Relaxed structures from a DFT study of these cases:
- tetrakis(dimethylamido)hafnium adsorbed on a full inhibitor layer of methanethiol (bound by MeSH → CH3S* + ½ H2; 6.1 per nm²) on bare Cu(111)
- the reaction Hf(NMe2)4 → C8H23HfN4* + H* (by C-H scission; Hf(NMe2)4 = tetrakis(dimethylamido)hafnium) at a full inhibitor layer of methanethiol (bound by MeSH → CH3S* + ½ H2; 6.1 per nm²) on bare Cu(111)
- the reaction [CH3S]* + Hf(NMe2)4 → NMe2* + [CH3S]Hf(NMe2)3 (Hf(NMe2)4 = tetrakis(dimethylamido)hafnium) at a full inhibitor layer of methanethiol (bound by MeSH → CH3S* + ½ H2; 6.1 per nm²) on bare Cu(111)
- the reaction Hf(NMe2)4 → Hf(NMe2)3* + NMe2* (Hf(NMe2)4 = tetrakis(dimethylamido)hafnium) at a full inhibitor layer of methanethiol (bound by MeSH → CH3S* + ½ H2; 6.1 per nm²) on bare Cu(111)
- tetrakis(dimethylamido)hafnium adsorbed on a full inhibitor layer of methanethiol (bound by MeSH → CH3S* + ½ H2; 6.1 per nm²), less one molecule per cell, on bare Cu(111)
- the reaction Hf(NMe2)4 → Hf(NMe2)3* + NMe2* (Hf(NMe2)4 = tetrakis(dimethylamido)hafnium) at a full inhibitor layer of methanethiol (bound by MeSH → CH3S* + ½ H2; 6.1 per nm²), less one molecule per cell, on bare Cu(111)
- the reaction [CH3S]* + Hf(NMe2)4 → NMe2* + [CH3S]Hf(NMe2)3 (Hf(NMe2)4 = tetrakis(dimethylamido)hafnium) at a full inhibitor layer of methanethiol (bound by MeSH → CH3S* + ½ H2; 6.1 per nm²), less one molecule per cell, on bare Cu(111)
- the reaction Hf(NMe2)4 → C8H23HfN4* + H* (by C-H scission; Hf(NMe2)4 = tetrakis(dimethylamido)hafnium) at a full inhibitor layer of methanethiol (bound by MeSH → CH3S* + ½ H2; 6.1 per nm²), less one molecule per cell, on bare Cu(111)

They can include metastable forms and reference structures, such as a clean host or a free molecule. Learned potentials proposed many of the starting structures, and made any amorphous part.

A slab (C17Cu108H51HfN4S9), relaxed in r2SCAN+rVV10 with the first 54 atoms held:
190
Lattice="13.0813 0 0 -6.5407 11.3288 0 0 0 30" pbc="T T F"
Cu 2.907 0 6
Cu 7.267 0 6
Cu 11.628 0 6
Cu 0.727 1.259 6
Cu 5.087 1.259 6
Cu 9.448 1.259 6
Cu -1.454 2.518 6
Cu 2.907 2.518 6
Cu 7.267 2.518 6
Cu 0.727 3.776 6
Cu 5.087 3.776 6
Cu 9.448 3.776 6
Cu -1.454 5.035 6
Cu 2.907 5.035 6
Cu 7.267 5.035 6
Cu -3.634 6.294 6
Cu 0.727 6.294 6
Cu 5.087 6.294 6
Cu -1.454 7.553 6
Cu 2.907 7.553 6
Cu 7.267 7.553 6
Cu -3.634 8.811 6
Cu 0.727 8.811 6
Cu 5.087 8.811 6
Cu -5.814 10.07 6
Cu -1.453 10.07 6
Cu 2.907 10.07 6
Cu 1.454 0 8.056
Cu 5.814 0 8.056
Cu 10.174 0 8.056
Cu -0.727 1.259 8.056
Cu 3.634 1.259 8.056
Cu 7.994 1.259 8.056
Cu 1.454 2.518 8.056
Cu 5.814 2.518 8.056
Cu 10.174 2.518 8.056
Cu -0.727 3.776 8.056
Cu 3.634 3.776 8.056
Cu 7.994 3.776 8.056
Cu -2.907 5.035 8.056
Cu 1.454 5.035 8.056
Cu 5.814 5.035 8.056
Cu -0.727 6.294 8.056
Cu 3.634 6.294 8.056
Cu 7.994 6.294 8.056
Cu -2.907 7.553 8.056
Cu 1.454 7.553 8.056
Cu 5.814 7.553 8.056
Cu -5.087 8.811 8.056
Cu -0.727 8.811 8.056
Cu 3.634 8.811 8.056
Cu -2.907 10.07 8.056
Cu 1.454 10.07 8.056
Cu 5.814 10.07 8.056
Cu 8.7 0.014 10.128
Cu 6.53 1.237 10.103
Cu 2.185 1.254 10.086
Cu -0.022 2.526 10.069
Cu 4.369 2.5 10.086
Cu 8.729 2.526 10.085
Cu 2.162 3.754 10.118
Cu 6.527 3.791 10.119
Cu 4.345 5.018 10.096
Cu -2.183 6.261 10.068
Cu 2.176 6.271 10.087
Cu 6.548 6.289 10.085
Cu 0 7.515 10.087
Cu 8.715 7.516 10.126
Cu 4.344 7.562 10.11
Cu -2.185 8.79 10.115
Cu 2.182 8.805 10.086
Cu 6.533 8.783 10.144
Cu -4.362 10.043 10.089
Cu -0.005 10.053 10.081
Cu 4.361 10.073 10.079
Cu -2.191 11.297 10.111
Cu 6.517 11.296 10.103
Cu 10.897 1.272 10.157
Cu 10.888 3.789 10.157
Cu -0.028 5.027 10.157
Cu 8.719 5.014 10.156
Cu 0.723 1.241 12.032
Cu 2.905 0.029 12.118
Cu 5.095 1.207 12.13
Cu 7.236 2.507 12.068
Cu 0.785 3.726 12.144
Cu 2.912 4.997 12.135
Cu -3.565 6.228 12.148
Cu 5.073 6.302 12.058
Cu -1.391 7.486 12.076
Cu -3.618 8.731 12.141
Cu 0.735 8.78 12.074
Cu 2.89 10.08 12.083
Cu 7.25 10.068 12.144
Cu 7.248 -0.001 12.211
Cu 11.586 0.021 12.185
Cu 9.398 1.242 12.171
Cu -1.419 2.537 12.168
Cu 2.933 2.478 12.159
Cu 9.412 3.739 12.22
Cu 5.09 3.824 12.161
Cu 7.247 5.016 12.198
Cu 0.773 6.262 12.163
Cu 7.24 7.53 12.211
Cu 2.897 7.603 12.155
Cu 5.055 8.79 12.176
Cu -1.458 10.017 12.155
S -2.043 6.276 13.839
S -4.371 9.99 13.868
S 4.372 2.646 13.951
S 2.31 6.378 13.963
S -0.199 10.226 14.049
S 9.324 2.367 14.145
S -0.326 3.308 14.058
S 7.275 6.245 14.113
S 4.886 10.051 14.051
Cu 10.618 4.169 14.516
H 2.603 9.305 14.547
H 1.002 1.334 14.555
H 5.05 5.474 14.756
H 7.175 1.608 14.877
H 7.262 3.388 14.942
H -2.219 8.395 14.939
C 0.156 1.837 15.03
H 5.22 7.233 14.967
C 3.331 9.965 15.02
H -2.324 10.996 14.969
H 12.395 1.148 15.083
C 7.798 2.459 15.146
H 2.458 3.69 15.054
C 5.717 6.269 15.086
H 0.564 7.641 15.097
H 2.908 10.965 15.121
C -2.44 7.372 15.237
H 0.393 5.876 15.343
C 1.094 6.71 15.304
C -1.304 10.933 15.345
C 3.317 3.11 15.388
H -3.497 7.273 15.482
H 7.523 8.66 15.486
C -5.074 9.636 15.522
H 5.581 0.599 15.62
H -5.805 10.407 15.759
H 2.998 2.187 15.872
H 0.448 2.17 16.027
H 3.59 9.566 16.001
H 3.925 3.7 16.075
H 5.982 6.116 16.136
H -1.82 7.081 16.086
H 8.087 2.402 16.199
H 1.655 6.789 16.237
H -4.257 9.637 16.245
H -1.255 10.266 16.206
H 8.485 5.156 16.38
N 10.376 4.433 16.509
H 1.021 9.95 16.698
H -0.703 4.583 17.041
C 9.308 4.872 17.034
H 10.903 0.537 17.138
H -1.423 2.992 17.277
H 5.347 10.405 17.279
C -1.603 4.064 17.379
H 12.584 0.659 17.669
H 6.357 0.789 17.668
C 11.675 0.045 17.75
H 2.151 9.163 17.81
C 1.243 9.765 17.757
H 9.2 4.974 18.116
H 0.416 9.167 18.169
H -1.809 4.293 18.428
N 1.417 10.989 18.504
C 6.736 0.438 18.634
H 9.377 2.464 18.91
H -0.603 11.192 19.128
N 4.704 11.236 19.13
H 6.913 1.34 19.244
Hf 9.407 0.666 19.456
H 5.945 9.597 19.603
C 5.707 10.61 19.957
H -6.435 11.182 19.953
H 5.359 10.533 20.989
N 9.008 0.634 21.428
H 10.794 1.74 21.602
H 0.685 10.882 21.58
C 7.945 0.065 22.222
C 10.002 1.317 22.235
H 7.408 0.836 22.792
H 9.567 2.148 22.806
H 1.79 10.662 22.947
H 10.485 0.636 22.951

A slab (C9Cu108H27S9), relaxed in r2SCAN+rVV10 with the first 54 atoms held:
153
Lattice="13.0813 0 0 -6.5407 11.3288 0 0 0 25" pbc="T T F"
Cu 2.907 0 6
Cu 7.267 0 6
Cu 11.628 0 6
Cu 0.727 1.259 6
Cu 5.087 1.259 6
Cu 9.448 1.259 6
Cu -1.454 2.518 6
Cu 2.907 2.518 6
Cu 7.267 2.518 6
Cu 0.727 3.776 6
Cu 5.087 3.776 6
Cu 9.448 3.776 6
Cu -1.454 5.035 6
Cu 2.907 5.035 6
Cu 7.267 5.035 6
Cu -3.634 6.294 6
Cu 0.727 6.294 6
Cu 5.087 6.294 6
Cu -1.454 7.553 6
Cu 2.907 7.553 6
Cu 7.267 7.553 6
Cu -3.634 8.811 6
Cu 0.727 8.811 6
Cu 5.087 8.811 6
Cu -5.814 10.07 6
Cu -1.453 10.07 6
Cu 2.907 10.07 6
Cu 1.454 0 8.056
Cu 5.814 0 8.056
Cu 10.174 0 8.056
Cu -0.727 1.259 8.056
Cu 3.634 1.259 8.056
Cu 7.994 1.259 8.056
Cu 1.454 2.518 8.056
Cu 5.814 2.518 8.056
Cu 10.174 2.518 8.056
Cu -0.727 3.776 8.056
Cu 3.634 3.776 8.056
Cu 7.994 3.776 8.056
Cu -2.907 5.035 8.056
Cu 1.454 5.035 8.056
Cu 5.814 5.035 8.056
Cu -0.727 6.294 8.056
Cu 3.634 6.294 8.056
Cu 7.994 6.294 8.056
Cu -2.907 7.553 8.056
Cu 1.454 7.553 8.056
Cu 5.814 7.553 8.056
Cu -5.087 8.811 8.056
Cu -0.727 8.811 8.056
Cu 3.634 8.811 8.056
Cu -2.907 10.07 8.056
Cu 1.454 10.07 8.056
Cu 5.814 10.07 8.056
Cu 2.179 1.239 10.125
Cu 10.896 1.246 10.082
Cu 6.521 1.265 10.128
Cu 0.001 2.513 10.092
Cu 4.367 2.5 10.112
Cu 8.715 2.498 10.093
Cu 2.184 3.754 10.106
Cu 6.553 3.779 10.11
Cu 10.893 3.76 10.139
Cu -0.014 5.019 10.1
Cu 4.345 5.014 10.112
Cu 8.719 5.026 10.144
Cu -2.196 6.263 10.068
Cu 2.173 6.27 10.104
Cu 6.549 6.277 10.076
Cu -0.014 7.544 10.105
Cu 4.341 7.538 10.073
Cu 8.708 7.532 10.127
Cu -2.201 8.803 10.095
Cu 2.161 8.802 10.098
Cu 6.548 8.796 10.11
Cu -0.003 10.049 10.092
Cu -4.373 10.073 10.083
Cu 4.349 10.072 10.095
Cu 2.161 11.315 10.129
Cu 6.533 11.313 10.125
Cu 4.37 0.002 10.158
Cu 9.464 1.208 12.125
Cu 0.765 1.277 12.135
Cu 2.891 2.459 12.136
Cu 11.62 2.507 12.121
Cu 0.726 3.751 12.129
Cu 5.148 3.831 12.118
Cu 0.677 6.329 12.106
Cu 5.097 6.315 12.069
Cu -1.498 7.512 12.092
Cu 2.947 7.516 12.126
Cu -3.671 8.822 12.11
Cu 5.07 8.807 12.071
Cu -1.477 9.938 12.136
Cu 2.923 10.075 12.145
Cu 0.726 11.32 12.129
Cu 7.251 2.541 12.151
Cu 9.44 3.765 12.179
Cu -1.436 5.012 12.167
Cu 2.952 5.023 12.181
Cu 7.263 5.061 12.199
Cu -3.63 6.342 12.183
Cu 7.226 7.573 12.185
Cu 0.691 8.768 12.19
Cu 7.23 10.021 12.185
Cu -3.612 11.289 12.185
Cu 5.043 11.272 12.168
Cu 5.066 1.326 12.291
S 12.335 1.259 13.873
S 8.622 2.541 13.936
S 4.249 2.977 13.942
S 1.416 4.958 13.887
S 2.25 8.688 13.904
S -0.672 11.058 13.884
S -2.391 5.791 14.046
S -4.616 10.493 14.048
S 7.071 6.36 14.078
H -1.16 7.868 14.551
H 4.772 5.749 14.664
H -3.929 8.234 14.718
H 5.063 7.507 14.814
C 5.482 6.516 14.984
H -1.431 3.222 15.132
C -1.374 6.93 15.069
C -3.754 9.249 15.077
H -2.69 9.48 15.079
H 1.545 2.926 15.204
H 6.09 2.133 15.271
C 11.694 2.153 15.34
H -0.433 6.423 15.281
H 2.734 6.798 15.343
H 1.25 11.233 15.342
C 1.509 3.987 15.444
H 7.606 4.159 15.417
C 0.263 10.781 15.436
H 10.693 1.775 15.538
C 5.049 2.375 15.471
C 8.435 3.459 15.516
C 2.386 7.814 15.516
H 0.357 9.71 15.597
H 9.352 4.014 15.708
H 4.51 1.491 15.81
H 0.625 4.22 16.038
H 2.411 4.282 15.979
H 5.706 6.388 16.045
H -1.926 7.131 15.988
H 1.404 7.791 15.987
H 3.088 8.364 16.141
H -4.161 9.346 16.084
H -0.72 1.938 16.174
H 4.975 3.174 16.21
H -0.3 11.239 16.249
H 8.245 2.73 16.303

A slab (C17Cu108H51HfN4S9), relaxed in r2SCAN+rVV10 with the first 54 atoms held:
190
Lattice="13.0813 0 0 -6.5407 11.3288 0 0 0 30" pbc="T T F"
Cu 2.907 0 6
Cu 7.267 0 6
Cu 11.628 0 6
Cu 0.727 1.259 6
Cu 5.087 1.259 6
Cu 9.448 1.259 6
Cu -1.454 2.518 6
Cu 2.907 2.518 6
Cu 7.267 2.518 6
Cu 0.727 3.776 6
Cu 5.087 3.776 6
Cu 9.448 3.776 6
Cu -1.454 5.035 6
Cu 2.907 5.035 6
Cu 7.267 5.035 6
Cu -3.634 6.294 6
Cu 0.727 6.294 6
Cu 5.087 6.294 6
Cu -1.454 7.553 6
Cu 2.907 7.553 6
Cu 7.267 7.553 6
Cu -3.634 8.811 6
Cu 0.727 8.811 6
Cu 5.087 8.811 6
Cu -5.814 10.07 6
Cu -1.453 10.07 6
Cu 2.907 10.07 6
Cu 1.454 0 8.056
Cu 5.814 0 8.056
Cu 10.174 0 8.056
Cu -0.727 1.259 8.056
Cu 3.634 1.259 8.056
Cu 7.994 1.259 8.056
Cu 1.454 2.518 8.056
Cu 5.814 2.518 8.056
Cu 10.174 2.518 8.056
Cu -0.727 3.776 8.056
Cu 3.634 3.776 8.056
Cu 7.994 3.776 8.056
Cu -2.907 5.035 8.056
Cu 1.454 5.035 8.056
Cu 5.814 5.035 8.056
Cu -0.727 6.294 8.056
Cu 3.634 6.294 8.056
Cu 7.994 6.294 8.056
Cu -2.907 7.553 8.056
Cu 1.454 7.553 8.056
Cu 5.814 7.553 8.056
Cu -5.087 8.811 8.056
Cu -0.727 8.811 8.056
Cu 3.634 8.811 8.056
Cu -2.907 10.07 8.056
Cu 1.454 10.07 8.056
Cu 5.814 10.07 8.056
Cu 6.522 1.232 10.125
Cu 10.874 1.209 10.11
Cu -0.012 2.483 10.082
Cu 4.322 2.503 10.105
Cu 8.697 2.492 10.106
Cu 2.171 3.769 10.081
Cu 6.551 3.754 10.103
Cu 10.895 3.775 10.083
Cu 0.002 5.042 10.115
Cu 4.373 5.018 10.082
Cu 8.717 5.012 10.103
Cu -2.173 6.287 10.067
Cu 2.173 6.276 10.084
Cu 6.566 6.273 10.063
Cu -0.014 7.545 10.134
Cu 4.366 7.541 10.06
Cu 8.707 7.533 10.083
Cu -2.176 8.802 10.105
Cu 2.162 8.805 10.13
Cu 6.583 8.813 10.104
Cu -4.376 10.088 10.089
Cu -0.016 10.056 10.111
Cu 4.349 10.075 10.104
Cu -2.216 11.318 10.138
Cu 2.154 11.296 10.147
Cu 2.142 1.242 10.192
Cu 6.499 11.311 10.236
Cu 11.57 2.488 12.039
Cu -3.669 8.786 12.037
Cu 5.159 8.787 11.999
Cu 5.025 1.216 12.132
Cu 9.419 1.232 12.134
Cu 0.629 3.737 12.071
Cu 5.129 3.815 12.096
Cu 9.48 3.835 12.115
Cu -1.462 5.015 12.136
Cu 3.003 5.045 12.089
Cu -3.624 6.306 12.076
Cu 5.173 6.281 12.06
Cu 3.063 7.491 12.087
Cu 2.805 2.522 12.199
Cu 7.192 2.465 12.199
Cu 7.294 5.01 12.176
Cu 0.771 6.297 12.176
Cu 7.291 7.543 12.193
Cu -1.529 7.555 12.178
Cu 0.651 8.831 12.187
Cu -1.536 10.024 12.164
Cu 2.926 9.984 12.186
Cu -3.697 11.318 12.246
Cu 0.728 11.266 12.193
Cu 0.608 1.259 12.301
Cu -5.795 10.036 12.255
Cu 5.019 11.308 12.453
S 1.96 4.06 13.827
S 1.738 7.609 13.848
S 4.869 2.565 13.904
S 8.79 2.63 13.85
H 5.388 8.714 13.886
N 3.909 10.284 13.863
S -1.452 6.214 14.033
S 6.915 6.228 14.073
S -0.54 10.675 14.058
H -2.948 8.698 14.31
S -4.606 10.474 14.3
H 4.516 6.617 14.444
H 8.858 0.181 14.516
S -0.277 1.245 14.519
H 11.24 3.071 14.522
C 4.727 9.307 14.543
H -0.205 3.648 14.755
H 9.363 5.613 14.795
C 3.127 10.906 14.914
C -0.905 2.868 15.038
H 5.034 5.018 14.995
C 5.309 6.07 14.955
C -3.747 9.018 14.983
H -4.465 8.209 15.116
H -0.57 8.451 15.08
H 4.101 8.596 15.101
H 6.645 3.419 15.261
C -2.761 5.844 15.259
H 5.416 9.784 15.256
H 2.401 2.253 15.375
C 5.914 2.627 15.383
C -0.309 9.457 15.403
H 6.389 1.657 15.519
C 2.286 3.331 15.472
H 2.577 6.114 15.54
C 1.719 6.781 15.479
H 10.306 0.207 15.556
H 0.789 6.22 15.58
H 2.685 10.125 15.553
C 8.951 2.636 15.684
H 0.725 9.488 15.735
H -2.417 4.989 15.841
H 3.937 0.619 15.898
H 9.992 2.496 15.947
H 3.206 3.766 15.861
H -2.866 6.707 15.917
H -3.309 9.313 15.938
H 5.446 6.475 15.96
H 8.36 1.82 16.091
H -1.038 2.85 16.117
H 1.451 3.581 16.124
H 8.591 3.592 16.061
H 5.264 2.846 16.23
H 1.786 7.555 16.244
H -0.966 9.774 16.212
Hf 0.757 0.023 16.612
C 3.886 0.566 16.988
H 7.165 7.603 17.296
H -1.843 11.24 17.337
N 2.604 0.087 17.438
H 4.101 1.565 17.4
H 4.848 8.367 17.424
N 6.546 9.624 17.409
H 4.487 10.089 17.411
H 11.027 0.834 17.582
H -4.625 8.76 17.64
N -0.056 1.457 17.847
C 7.408 8.534 17.831
C 5.181 9.345 17.803
H 11.204 2.517 18.078
C 11.624 1.505 18.204
H 1.733 2.453 18.314
H 0.3 3.496 18.289
C 0.67 2.49 18.552
H 7.296 8.331 18.908
H 5.077 9.324 18.898
C -3.91 11.153 18.87
H -3.203 10.345 19.11
H -4.897 10.86 19.237
H 11.459 1.224 19.256
H 2.945 0.714 19.434
H 0.559 2.39 19.644

A slab (C10Cu108H30NS8), relaxed in r2SCAN+rVV10 with the first 54 atoms held:
157
Lattice="13.0813 0 0 -6.5407 11.3288 0 0 0 30" pbc="T T F"
Cu 2.907 0 6
Cu 7.267 0 6
Cu 11.628 0 6
Cu 0.727 1.259 6
Cu 5.087 1.259 6
Cu 9.448 1.259 6
Cu -1.454 2.518 6
Cu 2.907 2.518 6
Cu 7.267 2.518 6
Cu 0.727 3.776 6
Cu 5.087 3.776 6
Cu 9.448 3.776 6
Cu -1.454 5.035 6
Cu 2.907 5.035 6
Cu 7.267 5.035 6
Cu -3.634 6.294 6
Cu 0.727 6.294 6
Cu 5.087 6.294 6
Cu -1.454 7.553 6
Cu 2.907 7.553 6
Cu 7.267 7.553 6
Cu -3.634 8.811 6
Cu 0.727 8.811 6
Cu 5.087 8.811 6
Cu -5.814 10.07 6
Cu -1.453 10.07 6
Cu 2.907 10.07 6
Cu 1.454 0 8.056
Cu 5.814 0 8.056
Cu 10.174 0 8.056
Cu -0.727 1.259 8.056
Cu 3.634 1.259 8.056
Cu 7.994 1.259 8.056
Cu 1.454 2.518 8.056
Cu 5.814 2.518 8.056
Cu 10.174 2.518 8.056
Cu -0.727 3.776 8.056
Cu 3.634 3.776 8.056
Cu 7.994 3.776 8.056
Cu -2.907 5.035 8.056
Cu 1.454 5.035 8.056
Cu 5.814 5.035 8.056
Cu -0.727 6.294 8.056
Cu 3.634 6.294 8.056
Cu 7.994 6.294 8.056
Cu -2.907 7.553 8.056
Cu 1.454 7.553 8.056
Cu 5.814 7.553 8.056
Cu -5.087 8.811 8.056
Cu -0.727 8.811 8.056
Cu 3.634 8.811 8.056
Cu -2.907 10.07 8.056
Cu 1.454 10.07 8.056
Cu 5.814 10.07 8.056
Cu 2.17 1.244 10.101
Cu 6.524 1.22 10.095
Cu 10.902 1.22 10.097
Cu -0.03 2.512 10.087
Cu 4.344 2.495 10.128
Cu 8.727 2.497 10.094
Cu -2.177 3.786 10.086
Cu 2.164 3.768 10.09
Cu 6.532 3.768 10.088
Cu -0.005 5.041 10.144
Cu 4.361 4.998 10.126
Cu 8.71 5.013 10.11
Cu -2.174 6.288 10.079
Cu 2.17 6.269 10.094
Cu 6.548 6.276 10.066
Cu 4.352 7.522 10.069
Cu 8.701 7.538 10.086
Cu -2.186 8.794 10.105
Cu 6.567 8.801 10.098
Cu -0.008 10.046 10.113
Cu -4.369 10.084 10.074
Cu 4.347 10.059 10.103
Cu 2.192 11.299 10.138
Cu 6.497 11.304 10.143
Cu 4.346 0.002 10.157
Cu -0.009 7.558 10.159
Cu 2.157 8.799 10.181
Cu 5.13 8.745 12.016
Cu 9.436 1.242 12.139
Cu 0.637 1.259 12.089
Cu 2.859 2.474 12.135
Cu 7.27 2.489 12.068
Cu 11.568 2.498 12.107
Cu 0.613 3.744 12.13
Cu 9.431 3.847 12.129
Cu 2.952 5.007 12.141
Cu 5.154 6.242 12.1
Cu -3.648 6.32 12.079
Cu 3.051 7.469 12.126
Cu -3.699 8.8 12.062
Cu -1.564 10.022 12.139
Cu 0.8 11.321 12.125
Cu 5.094 1.229 12.224
Cu 5.13 3.76 12.177
Cu -1.491 5.045 12.169
Cu 7.275 4.989 12.163
Cu 0.763 6.302 12.174
Cu 7.263 7.55 12.183
Cu -1.544 7.565 12.207
Cu 7.241 10.045 12.167
Cu -3.664 11.326 12.184
Cu 0.653 8.873 12.297
Cu 2.978 9.978 12.25
Cu 5.044 11.298 12.332
S 10.072 2.637 13.92
S 1.982 3.65 13.863
S 1.758 7.455 13.906
S -0.357 10.426 13.936
N 4.079 10.397 13.905
S 6.937 6.232 14.034
H 5.635 8.922 13.998
S -4.877 10.861 14.035
S 5.179 2.563 14.089
S -1.469 6.262 14.079
H 8.955 0.257 14.478
H 4.555 6.571 14.542
H -3.235 9.165 14.648
C 4.899 9.437 14.634
H 7.309 1.638 14.828
H -0.992 1.762 14.95
H 7.311 3.423 14.89
H -0.983 3.551 14.906
C 3.155 10.92 14.908
C 5.399 6.08 15.029
H -3.664 6.816 14.99
C 6.723 2.523 15.07
C 11.493 2.664 15.094
H 9.741 5.075 15.077
H 4.271 8.674 15.116
C -4.139 9.567 15.108
H 5.176 5.02 15.152
C -2.905 6.067 15.198
H -0.707 8.435 15.275
H -4.871 8.771 15.253
H 1.549 1.812 15.372
H 2.534 5.744 15.428
H 5.488 9.946 15.414
H 2.624 10.082 15.384
C 1.932 2.824 15.496
C 1.812 6.555 15.498
C -0.372 9.451 15.486
H 10.234 0.134 15.701
H 0.815 6.156 15.687
H 2.956 2.79 15.868
H 0.635 9.438 15.898
H 5.592 6.552 15.994
H 6.424 2.48 16.119
H 11.076 2.687 16.102
H -3.89 10.03 16.064
H 1.294 3.411 16.156
H -2.53 6.194 16.215
H -1.053 9.958 16.169
H 2.098 7.267 16.272

A molecule (C7H21HfN3S), relaxed in r2SCAN+rVV10:
33
C7H21HfN3S
C -1.043 2.19 -2.477
S -0.839 0.371 -2.582
H -1.385 2.498 -1.489
H -0.107 2.694 -2.712
H -1.793 2.484 -3.21
Hf -0.065 -0.186 -0.308
C -0.975 -3.083 0.695
N -0.19 -2.181 -0.112
C 0.688 -2.869 -1.043
H -0.337 -3.74 1.302
H -1.619 -2.521 1.373
H -1.612 -3.729 0.074
H 1.26 -2.148 -1.644
H 0.126 -3.495 -1.748
H 1.415 -3.508 -0.523
C 3.03 -0.28 0.39
N 1.824 0.432 0.042
C 2.064 1.841 -0.207
H 3.488 0.127 1.302
H 3.785 -0.218 -0.408
H 2.812 -1.335 0.569
H 1.13 2.356 -0.464
H 2.476 2.345 0.679
H 2.762 2 -1.04
C -0.992 1.711 2.06
N -1.263 0.751 1.014
C -2.679 0.455 0.886
H 0.08 1.905 2.129
H -1.503 2.667 1.874
H -1.332 1.348 3.039
H -2.854 -0.265 0.079
H -3.09 0.027 1.811
H -3.263 1.355 0.647
